Relaxed structures from a DFT study of Ga on Zn's site next to Li on Zn's site in InGaZnO4 (P2/m)

They can include metastable forms and reference structures, such as a clean host or a free molecule. Learned potentials proposed many of the starting structures, and made any amorphous part.

A periodic cell (Ga25In24LiO96Zn22, charge +1, net moment 1 μB), relaxed in HSEsol:
168
Lattice="-9.4319 3.2695 -8.5301 -1.9852 -9.8084 8.5301 -7.6937 6.5389 8.5301" pbc="T T T"
O -11.368 4.897 -5.372
O -8.549 3.267 -5.267
In -7.582 1.622 -4.259
In -10.397 0.005 -4.22
In -10.424 3.275 -4.233
O -6.599 -0.003 -3.265
O -12.313 3.273 -3.258
O -9.472 -1.645 -3.135
O -9.48 1.652 -3.128
Ga -15.249 8.17 -1.444
Zn -12.346 0.005 -1.284
Zn -6.64 -0.002 -1.299
Zn -12.352 3.276 -1.284
Zn -6.649 3.268 -1.304
Zn -12.367 6.554 -1.289
Ga -9.479 -1.639 -1.205
Ga -9.486 1.639 -1.199
Ga -3.776 1.635 -1.217
Ga -9.494 4.908 -1.212
O -10.386 -3.284 -1.027
O -10.384 -0.003 -1.024
O -4.674 -0.006 -1.036
O -10.394 3.274 -1.022
O -7.644 -1.637 -0.898
O -13.362 1.64 -0.916
O -7.648 1.633 -0.902
O -13.36 4.92 -0.934
O -9.473 -4.916 0.906
O -9.473 -1.639 0.918
O -3.719 -1.629 0.874
O -9.479 1.637 0.92
O -3.766 1.625 0.903
O -15.194 4.923 0.86
O -9.484 4.905 0.908
O -12.445 -3.282 1.018
O -6.723 -3.276 1.033
O -12.446 0.004 1.019
O -6.725 0.002 1.036
O -1.049 -0.026 0.992
O -12.447 3.277 1.037
O -6.741 3.268 1.043
O -12.422 6.537 1.007
Ga -7.632 -4.906 1.216
Ga -13.344 -1.637 1.205
Ga -7.633 -1.636 1.219
Ga -13.356 1.64 1.218
Ga -7.643 1.63 1.221
Ga -13.377 4.911 1.208
O -15.17 8.134 1.17
Zn -10.52 -6.509 1.309
Zn -10.485 -3.271 1.299
Zn -4.756 -3.268 1.279
Ga -1.916 -1.655 1.298
Zn -10.487 0 1.307
Zn -4.768 -0.007 1.313
Zn -10.488 3.272 1.317
Li -16.236 6.453 1.35
O -7.64 -4.917 3.14
O -13.336 -1.639 3.138
O -7.638 -1.631 3.148
O -13.353 4.916 3.137
O -7.675 4.884 3.149
O -1.926 -1.646 3.176
O -13.361 1.625 3.153
O -7.666 1.631 3.165
O -4.809 3.247 3.249
O -13.331 8.181 3.166
O -10.528 -3.28 3.264
O -4.795 -3.266 3.25
O -10.532 0.002 3.273
O -4.815 0.001 3.283
O -16.25 3.264 3.267
O -10.498 3.271 3.295
O -10.521 6.545 3.283
O -16.246 6.559 3.259
In -6.697 -3.268 4.239
In -15.248 -1.635 4.178
In -9.557 -1.64 4.248
In -6.712 3.247 4.209
In -12.421 3.272 4.24
In -15.272 4.923 4.224
In -6.696 -6.53 4.286
In -9.554 -4.907 4.262
In -3.846 -4.892 4.286
In -12.411 -3.272 4.275
In -3.85 -1.636 4.29
In -12.418 -0.004 4.273
In -6.7 0 4.289
In -15.268 1.634 4.273
In -9.568 1.625 4.296
In -3.855 1.638 4.296
In -9.559 4.912 4.298
In -12.409 6.537 4.284
O -8.582 -3.273 5.248
O -14.305 3.279 5.246
O -8.595 -6.544 5.258
O -2.879 -6.534 5.268
O -2.871 -3.266 5.275
O -14.312 -3.237 5.271
O -14.321 -0.031 5.277
O -8.594 -0.011 5.259
O -5.753 -8.166 5.383
O -11.464 -4.899 5.385
O -5.761 -4.89 5.381
O -11.466 -1.637 5.375
O -5.761 -1.646 5.38
O -17.191 1.595 5.388
O -11.492 1.638 5.373
O -5.779 1.668 5.408
O -8.572 3.273 5.359
O -11.479 4.896 5.374
Zn -2.918 -6.54 7.239
Zn -8.629 -3.271 7.209
Zn -14.358 -0.02 7.245
Zn -8.623 -0.012 7.228
Zn -14.341 3.273 7.21
Zn -8.621 6.552 7.22
Ga -5.766 -4.9 7.311
Ga -11.476 -1.637 7.301
Ga -5.764 -1.63 7.313
Ga -17.176 1.621 7.315
Ga -11.478 1.639 7.296
Ga -8.639 3.278 7.29
Ga -11.476 4.9 7.302
Ga -5.776 1.645 7.367
O -6.671 -6.537 7.503
O -12.389 -3.261 7.495
O -6.675 -3.267 7.52
O -12.381 0.001 7.492
O -6.677 0 7.476
O -9.6 1.699 7.467
O -12.381 3.27 7.512
O -6.754 3.333 7.483
O -9.601 4.854 7.477
O -3.923 -8.183 7.61
O -9.637 -4.899 7.623
O -3.931 -4.906 7.616
O -9.639 -1.637 7.618
O -18.068 -0.059 7.573
O -15.343 1.631 7.613
O -15.502 -1.647 7.704
O -11.465 -1.63 9.44
O -5.757 -1.611 9.435
O -11.409 1.633 9.395
O -8.758 3.269 9.408
O -5.75 -4.905 9.452
O -14.407 -0.006 9.523
O -8.733 0.037 9.506
O -8.734 -3.263 9.589
Ga -9.635 -4.906 9.736
Ga -9.628 -1.616 9.728
Ga -3.925 -8.179 9.761
Zn -6.762 -6.545 9.808
Zn -12.453 -3.272 9.846
Zn -6.761 -3.255 9.792
Ga -15.258 -1.644 9.798
Zn -12.443 0.015 9.831
Zn -6.757 0.037 9.829
Ga -9.606 1.653 9.825
O -9.634 -1.593 11.661
O -9.615 1.656 11.704
O -6.789 -3.253 11.766
O -12.506 0.021 11.795
In -8.699 -3.248 12.689
In -11.542 -1.621 12.794
In -8.68 0.001 12.831
O -7.755 -4.898 13.792
O -10.54 -3.257 13.783

A periodic cell (Ga25In24LiO96Zn22), relaxed in HSEsol:
168
Lattice="-9.4319 3.2695 -8.5301 -1.9852 -9.8084 8.5301 -7.6937 6.5389 8.5301" pbc="T T T"
O -11.367 4.885 -5.383
O -8.556 3.273 -5.28
In -7.583 1.619 -4.314
In -10.398 0 -4.223
In -10.42 3.271 -4.245
O -6.599 0.003 -3.282
O -12.308 3.262 -3.262
O -9.479 -1.65 -3.133
O -9.478 1.651 -3.134
Zn -12.349 -0.002 -1.283
Zn -6.642 0.007 -1.32
Zn -12.351 3.274 -1.289
Zn -6.648 3.265 -1.318
Zn -12.343 6.538 -1.303
Ga -9.48 -1.635 -1.207
Ga -9.478 1.641 -1.208
Ga -3.786 1.64 -1.232
Ga -9.479 4.904 -1.218
Ga -15.211 8.171 -1.163
O -10.394 -3.269 -1.018
O -10.385 0.004 -1.02
O -4.677 -0.002 -1.03
O -10.388 3.274 -1.017
O -7.642 -1.626 -0.901
O -13.366 1.635 -0.914
O -7.644 1.634 -0.899
O -13.359 4.912 -0.941
O -9.474 -4.917 0.911
O -9.471 -1.638 0.918
O -3.723 -1.63 0.871
O -9.472 1.639 0.928
O -3.773 1.636 0.916
O -15.192 4.921 0.86
O -9.47 4.906 0.926
O -15.186 8.154 0.858
O -12.452 -3.28 1.025
O -6.723 -3.269 1.031
O -12.45 -0.003 1.022
O -1.045 -0.031 0.986
O -12.446 3.275 1.024
O -6.736 3.273 1.045
O -12.444 6.541 1.014
O -6.73 0.008 1.051
Ga -7.637 -4.906 1.209
Ga -13.357 -1.64 1.223
Ga -7.632 -1.633 1.22
Ga -13.357 1.64 1.213
Ga -7.638 1.641 1.242
Ga -13.376 4.916 1.199
Zn -10.478 -6.581 1.284
Zn -10.485 -3.281 1.291
Zn -4.758 -3.268 1.28
Ga -1.914 -1.654 1.289
Zn -10.485 0 1.3
Zn -4.767 -0.005 1.3
Zn -10.487 3.275 1.309
Li -16.174 6.539 1.343
O -7.641 -4.905 3.141
O -13.359 -1.638 3.15
O -13.355 1.635 3.142
O -13.356 4.907 3.131
O -13.354 8.182 3.13
O -1.93 -1.653 3.171
O -7.64 -1.633 3.151
O -7.653 1.655 3.185
O -7.654 4.885 3.186
O -10.526 -3.274 3.259
O -4.798 -3.269 3.252
O -10.528 0 3.268
O -4.81 -0.009 3.272
O -16.249 3.266 3.253
O -10.505 3.272 3.286
O -4.822 3.266 3.29
O -16.261 6.54 3.262
O -10.526 6.543 3.264
In -6.7 -3.272 4.247
In -12.422 3.276 4.242
In -15.278 4.924 4.217
In -12.419 6.546 4.242
In -6.707 -6.54 4.253
In -9.557 -4.912 4.252
In -3.851 -4.899 4.284
In -12.41 -3.274 4.253
In -15.271 -1.636 4.29
In -9.557 -1.641 4.255
In -3.849 -1.641 4.287
In -12.417 -0.003 4.256
In -6.699 0.001 4.275
In -15.268 1.64 4.255
In -9.565 1.628 4.284
In -3.852 1.63 4.283
In -6.699 3.268 4.318
In -9.565 4.914 4.284
O -8.598 -6.553 5.242
O -14.308 3.286 5.24
O -2.882 -6.538 5.264
O -14.284 -3.275 5.256
O -8.587 -3.276 5.252
O -2.873 -3.272 5.276
O -14.295 0.009 5.259
O -8.594 -0.011 5.258
O -5.761 -8.169 5.367
O -11.464 -4.901 5.38
O -5.765 -4.902 5.374
O -11.469 -1.637 5.373
O -5.76 -1.648 5.378
O -17.174 1.636 5.382
O -11.488 1.64 5.366
O -5.764 1.626 5.405
O -8.609 3.271 5.359
O -11.487 4.908 5.365
Zn -2.922 -6.541 7.235
Zn -8.63 -3.279 7.221
Zn -14.337 0.001 7.23
Zn -8.625 -0.018 7.228
Zn -14.343 3.28 7.204
Zn -8.626 6.555 7.226
Ga -5.771 -4.907 7.31
Ga -11.47 -1.638 7.301
Ga -5.769 -1.643 7.312
Ga -17.179 1.636 7.314
Ga -11.474 1.642 7.291
Ga -8.639 3.269 7.293
Ga -11.476 4.903 7.291
Ga -5.781 1.633 7.367
O -6.775 3.267 7.421
O -6.677 -6.54 7.495
O -12.368 -3.271 7.506
O -6.675 -3.275 7.508
O -18.098 0.014 7.492
O -12.364 0.005 7.495
O -6.681 -0.018 7.49
O -9.603 1.689 7.478
O -12.38 3.273 7.5
O -9.605 4.849 7.478
O -3.939 -8.177 7.613
O -9.632 -4.91 7.618
O -3.936 -4.908 7.614
O -15.341 -1.641 7.581
O -9.636 -1.641 7.615
O -15.342 1.646 7.609
O -5.759 -4.909 9.446
O -11.46 -1.629 9.445
O -5.762 -1.63 9.446
O -11.416 1.636 9.398
O -8.76 3.27 9.407
O -14.425 -0.002 9.534
O -8.74 0.029 9.516
O -8.73 -3.27 9.575
Ga -15.356 -1.64 9.728
Ga -3.924 -8.187 9.75
Ga -9.627 -4.907 9.775
Zn -12.476 -3.266 9.823
Zn -6.765 -3.268 9.836
Ga -9.627 -1.627 9.75
Zn -12.466 0.01 9.815
Zn -6.757 0.039 9.817
Ga -9.608 1.653 9.819
Zn -6.765 -6.54 9.851
O -9.622 -1.621 11.678
O -9.623 1.652 11.701
O -6.806 -3.277 11.806
O -12.505 0.019 11.786
In -8.687 -3.271 12.807
In -11.544 -1.625 12.777
In -8.683 -0.002 12.816
O -10.579 -3.254 13.786
O -7.752 -4.903 13.937
